Relaxed structures: Hf4AlGe7

One point defect at a time was put into Hf4AlGe7: Ge-on-Al antisite; Hf-on-Al antisite; Hf vacancy (next to 2 Al and 8 Ge). The perfect cell has 48 atoms. Its lattice was held, and the atoms relaxed.

Hf4AlGe7 (C2), relaxed in r2SCAN:
{"group": "C2", "cell": {"a": 5.336, "b": 5.336, "c": 15.129, "beta": 100.16}, "sites": [["Al", "2a", 0, 0.0001, 0], ["Ge", "2a", 0, 0.5, 0], ["Ge", "2b", 0, 0.2499, 0.5], ["Ge", "2b", 0, 0.7499, 0.5], ["Ge", "4c", 0.1536, 0.5, 0.3073], ["Ge", "4c", 0.1583, 0.7501, 0.8166], ["Hf", "4c", 0.1758, 0.2501, 0.8515], ["Hf", "4c", 0.1777, 0.9999, 0.3554]]}

Hf4AlGe7 (C2), relaxed in PBEsol:
{"group": "C2", "cell": {"a": 5.323, "b": 5.323, "c": 14.899, "beta": 100.29}, "sites": [["Al", "2a", 0, 0, 0], ["Ge", "2a", 0, 0.5001, 0], ["Ge", "2b", 0, 0.2499, 0.5], ["Ge", "2b", 0, 0.75, 0.5], ["Ge", "4c", 0.1544, 0.5, 0.309], ["Ge", "4c", 0.159, 0.75, 0.818], ["Hf", "4c", 0.1752, 0.25, 0.8503], ["Hf", "4c", 0.1772, 0, 0.3545]]}

A neutral Ge-on-Al antisite in Hf4AlGe7 (C2), 48-atom cell, relaxed in r2SCAN (doubtful: the result may have an error that comes from the set-up or the analysis):
48
Lattice="-7.5461 0 0 0 7.5461 0 1.8865 1.8865 -14.8923" pbc="T T T"
Al -5.66 5.66 -14.883
Hf -3.808 1.887 -12.72
Hf 0.035 1.887 -12.72
Hf -3.765 5.661 -12.684
Hf -0.008 5.66 -12.684
Ge -1.887 3.754 -12.156
Ge -1.887 7.567 -12.163
Ge -5.659 3.799 -12.088
Ge -5.659 7.522 -12.093
Ge -3.762 3.769 -10.306
Ge -0.012 3.769 -10.307
Ge -3.762 7.549 -10.31
Ge -0.012 7.549 -10.31
Hf -5.659 1.884 -9.594
Hf -1.887 1.885 -9.581
Hf -5.659 5.661 -9.609
Hf -1.887 5.66 -9.593
Ge -5.659 3.772 -7.452
Ge 0.002 5.659 -7.452
Ge -3.772 1.884 -7.44
Ge 0.002 1.885 -7.446
Ge -1.887 3.774 -7.446
Ge -3.773 5.659 -7.446
Ge -5.661 7.548 -7.446
Ge -1.885 7.546 -7.44
Hf -3.774 3.774 -5.299
Hf 0.002 3.774 -5.311
Hf -3.774 7.545 -5.283
Hf 0.002 7.545 -5.298
Ge -5.662 1.898 -4.582
Ge -1.883 1.898 -4.585
Ge -5.662 5.648 -4.582
Ge -1.883 5.648 -4.586
Ge -5.635 7.546 -2.799
Ge -1.912 7.546 -2.804
Ge -5.68 3.773 -2.73
Ge -1.868 3.773 -2.736
Hf -3.774 1.895 -2.208
Hf -0.001 1.852 -2.173
Hf -3.774 5.652 -2.208
Hf 0 5.695 -2.173
Ge -0.001 0.001 0
Ge -5.637 1.907 0.001
Ge -1.908 1.908 0
Al -3.774 3.774 0
Ge -5.638 5.638 0
Ge -1.907 5.637 -0.001
Al -3.774 7.546 -0.009

A neutral Ge-on-Al antisite in Hf4AlGe7 (C2), 48-atom cell, relaxed in PBEsol (doubtful: the result may have an error that comes from the set-up or the analysis):
48
Lattice="-7.5272 0 0 0 7.5272 0 1.8818 1.8818 -14.6596" pbc="T T T"
Al 1.882 5.646 -14.652
Hf -3.798 1.882 -12.5
Hf 0.034 1.882 -12.501
Hf -3.754 5.647 -12.468
Hf -0.01 5.646 -12.468
Ge -1.882 3.745 -11.986
Ge -1.882 7.548 -11.992
Ge -5.645 3.791 -11.927
Ge -5.645 7.501 -11.932
Ge -3.754 3.76 -10.12
Ge -0.01 3.761 -10.121
Ge -3.754 7.529 -10.123
Ge -0.01 7.529 -10.123
Hf -5.645 1.88 -9.463
Hf -1.883 1.88 -9.452
Hf -5.644 5.646 -9.475
Hf -1.882 5.646 -9.461
Ge -3.763 1.88 -7.325
Ge 0.002 1.88 -7.33
Ge -5.645 3.762 -7.335
Ge -1.882 3.764 -7.33
Ge -3.763 5.645 -7.33
Ge 0.002 5.645 -7.334
Ge -5.647 7.529 -7.33
Ge -1.88 7.527 -7.324
Hf -3.764 3.764 -5.199
Hf 0.002 3.764 -5.208
Hf -3.765 7.526 -5.185
Hf 0.002 7.526 -5.196
Ge -5.648 1.892 -4.536
Ge -1.879 1.892 -4.539
Ge -5.648 5.635 -4.536
Ge -1.879 5.636 -4.54
Ge -5.667 3.764 -2.667
Ge -1.863 3.764 -2.673
Ge -5.619 7.527 -2.728
Ge -1.91 7.527 -2.732
Hf -0.001 1.848 -2.159
Hf -3.765 1.892 -2.192
Hf -3.765 5.635 -2.192
Hf -0.001 5.68 -2.159
Al -3.764 0 -0.007
Ge -0.001 0.001 0
Ge -5.625 1.901 0.001
Ge -1.902 1.902 0
Al -3.764 3.764 0
Ge -5.625 5.625 0
Ge -1.901 5.625 -0.001

A neutral Hf-on-Al antisite in Hf4AlGe7 (C2), 48-atom cell, relaxed in r2SCAN (doubtful: the result may have an error that comes from the set-up or the analysis):
48
Lattice="-7.5461 0 0 0 7.5461 0 1.8865 1.8865 -14.8923" pbc="T T T"
Al -5.659 5.658 -14.877
Ge -0.04 7.504 -14.889
Hf -3.786 5.658 -12.669
Hf 0.012 5.659 -12.669
Hf -3.708 1.887 -12.62
Hf -0.065 1.886 -12.616
Ge -5.659 3.732 -12.215
Ge -5.66 7.586 -12.209
Ge -1.887 3.816 -12.142
Ge -1.887 7.502 -12.134
Ge -3.79 3.778 -10.306
Ge 0.017 3.778 -10.307
Ge -3.791 7.539 -10.305
Ge 0.016 7.54 -10.303
Hf -5.661 1.888 -9.595
Hf -1.885 1.888 -9.629
Hf -5.662 5.657 -9.575
Hf -1.885 5.657 -9.593
Ge -3.77 1.885 -7.459
Ge -1.887 7.545 -7.457
Ge 0 1.887 -7.446
Ge -5.658 3.774 -7.435
Ge -1.886 3.773 -7.446
Ge -3.771 5.658 -7.446
Ge 0.001 5.656 -7.434
Ge -5.657 7.544 -7.446
Hf -3.77 3.771 -5.299
Hf -0.001 3.772 -5.264
Hf -3.771 7.548 -5.317
Hf -0.001 7.547 -5.297
Ge -5.653 1.87 -4.589
Ge -1.891 1.87 -4.586
Ge -5.653 5.677 -4.587
Ge -1.891 5.677 -4.586
Ge -5.616 3.773 -2.759
Ge -1.93 3.774 -2.75
Ge -5.7 7.546 -2.683
Ge -1.846 7.546 -2.677
Hf 0.001 1.952 -2.277
Hf 0 5.594 -2.272
Hf -3.773 1.875 -2.224
Hf -3.772 5.673 -2.223
Hf -0.008 0.008 0
Ge -5.618 1.926 -0.003
Ge -1.932 1.932 0
Al -3.777 3.777 0
Ge -5.623 5.623 0
Al -3.771 7.545 -0.016

A neutral Hf-on-Al antisite in Hf4AlGe7 (C2), 48-atom cell, relaxed in PBEsol (doubtful: the result may have an error that comes from the set-up or the analysis):
48
Lattice="-7.5272 0 0 0 7.5272 0 1.8818 1.8818 -14.6596" pbc="T T T"
Ge -0.037 7.49 -14.658
Al -5.645 5.645 -14.641
Hf -3.776 5.644 -12.452
Hf 0.012 5.646 -12.452
Hf -3.704 1.883 -12.411
Hf -0.059 1.882 -12.409
Ge -5.645 3.725 -12.047
Ge -1.882 3.804 -11.981
Ge -1.882 7.487 -11.974
Ge -5.645 7.566 -12.042
Ge -3.78 3.769 -10.124
Ge 0.016 3.769 -10.125
Ge -3.78 7.521 -10.123
Ge 0.015 7.522 -10.122
Hf -5.647 1.883 -9.459
Hf -1.88 1.884 -9.495
Hf -1.88 5.643 -9.459
Hf -5.648 5.644 -9.444
Ge -3.76 1.881 -7.341
Ge -0.001 1.883 -7.33
Ge -5.644 3.764 -7.319
Ge -1.882 3.764 -7.33
Ge -3.762 5.644 -7.33
Ge 0.001 5.642 -7.319
Ge -5.643 7.525 -7.33
Ge -1.883 7.526 -7.341
Hf -3.761 3.762 -5.201
Hf -0.002 3.762 -5.165
Hf -3.762 7.53 -5.216
Hf -0.001 7.529 -5.201
Ge -5.64 1.866 -4.537
Ge -1.887 1.866 -4.534
Ge -5.639 5.662 -4.537
Ge -1.887 5.662 -4.536
Ge -5.605 3.763 -2.686
Ge -1.923 3.764 -2.679
Ge -5.684 7.527 -2.618
Ge -1.844 7.527 -2.613
Hf 0 1.94 -2.25
Hf -3.764 1.869 -2.208
Hf -0.001 5.586 -2.248
Hf -3.763 5.658 -2.208
Hf -0.003 0.003 0
Ge -5.608 1.918 -0.002
Ge -1.921 1.921 0
Al -3.766 3.766 0
Ge -5.61 5.61 0
Al -3.763 7.527 -0.019

A neutral Hf vacancy (next to 2 Al and 8 Ge) in Hf4AlGe7 (C2), 48-atom cell, relaxed in r2SCAN:
47
Lattice="-7.5461 0 0 0 7.5461 0 1.8865 1.8865 -14.8923" pbc="T T T"
Al -5.631 1.887 -14.865
Al -1.913 1.887 -14.865
Ge -3.773 3.796 -14.874
Ge -3.773 7.524 -14.873
Ge 0 7.595 -14.89
Al -1.777 5.659 -14.738
Al 1.776 5.66 -14.739
Hf -0.001 1.887 -12.666
Hf -3.773 5.66 -12.656
Hf -3.773 1.887 -12.629
Ge -5.742 3.889 -12.232
Ge -1.804 3.89 -12.234
Ge -5.742 7.43 -12.235
Ge -1.805 7.43 -12.234
Ge -3.772 3.743 -10.425
Ge -0.002 3.821 -10.434
Ge 0.001 7.497 -10.436
Ge -3.774 7.575 -10.424
Hf -5.699 1.888 -9.615
Hf -1.851 1.885 -9.614
Hf -5.635 5.657 -9.617
Hf -1.912 5.659 -9.615
Ge -3.775 1.888 -7.469
Ge -5.661 3.77 -7.454
Ge -1.885 3.769 -7.454
Ge -3.774 5.659 -7.457
Ge 0.001 5.658 -7.455
Ge -5.662 7.55 -7.455
Ge -1.884 7.55 -7.459
Ge 0 1.887 -7.448
Hf -3.77 3.771 -5.293
Hf -0.003 3.776 -5.285
Hf -3.78 7.548 -5.3
Hf 0.007 7.543 -5.293
Ge -1.887 1.875 -4.563
Ge -1.887 5.671 -4.559
Ge -5.659 1.894 -4.537
Ge -5.658 5.652 -4.532
Ge -1.886 3.773 -2.735
Ge -5.659 7.547 -2.7
Ge -1.887 7.547 -2.681
Ge -5.659 3.773 -2.64
Hf -3.767 1.894 -2.187
Hf -0.005 1.894 -2.189
Hf -3.766 5.653 -2.186
Hf -0.006 5.653 -2.189
Ge -1.886 1.838 0.001

A neutral Hf vacancy (next to 2 Al and 8 Ge) in Hf4AlGe7 (C2), 48-atom cell, relaxed in PBEsol:
47
Lattice="-7.5272 0 0 0 7.5272 0 1.8818 1.8818 -14.6596" pbc="T T T"
Ge 0 3.714 -14.654
Ge 0 7.577 -14.652
Al -5.613 1.882 -14.633
Al -1.913 1.882 -14.632
Ge -3.764 3.79 -14.642
Ge -3.764 7.502 -14.641
Al -1.78 5.644 -14.524
Al 1.779 5.646 -14.525
Hf -3.763 1.883 -12.414
Hf 0 1.882 -12.45
Hf -3.764 5.645 -12.441
Ge -5.736 3.882 -12.058
Ge -1.791 3.883 -12.06
Ge -5.736 7.408 -12.06
Ge -1.791 7.408 -12.06
Ge -3.763 3.735 -10.239
Ge -0.002 3.809 -10.226
Ge 0.001 7.48 -10.227
Ge -3.765 7.555 -10.238
Hf -5.682 1.883 -9.481
Hf -1.848 1.88 -9.48
Hf -5.62 5.643 -9.478
Hf -1.908 5.645 -9.477
Ge -3.765 1.883 -7.352
Ge 0 1.882 -7.329
Ge -5.646 3.76 -7.337
Ge -1.881 3.76 -7.338
Ge -3.765 5.645 -7.338
Ge 0 5.644 -7.335
Ge -5.647 7.531 -7.338
Ge -1.88 7.532 -7.343
Hf -3.761 3.762 -5.194
Hf -0.003 3.766 -5.187
Hf -3.77 7.529 -5.2
Hf 0.006 7.525 -5.192
Ge -5.645 1.889 -4.494
Ge -1.882 1.87 -4.519
Ge -5.644 5.638 -4.489
Ge -1.883 5.657 -4.515
Ge -1.882 3.763 -2.675
Ge -5.644 3.764 -2.586
Ge -5.644 7.528 -2.637
Ge -1.882 7.528 -2.618
Hf -3.758 1.891 -2.173
Hf -0.005 1.891 -2.174
Hf -3.757 5.637 -2.171
Hf -0.005 5.637 -2.173
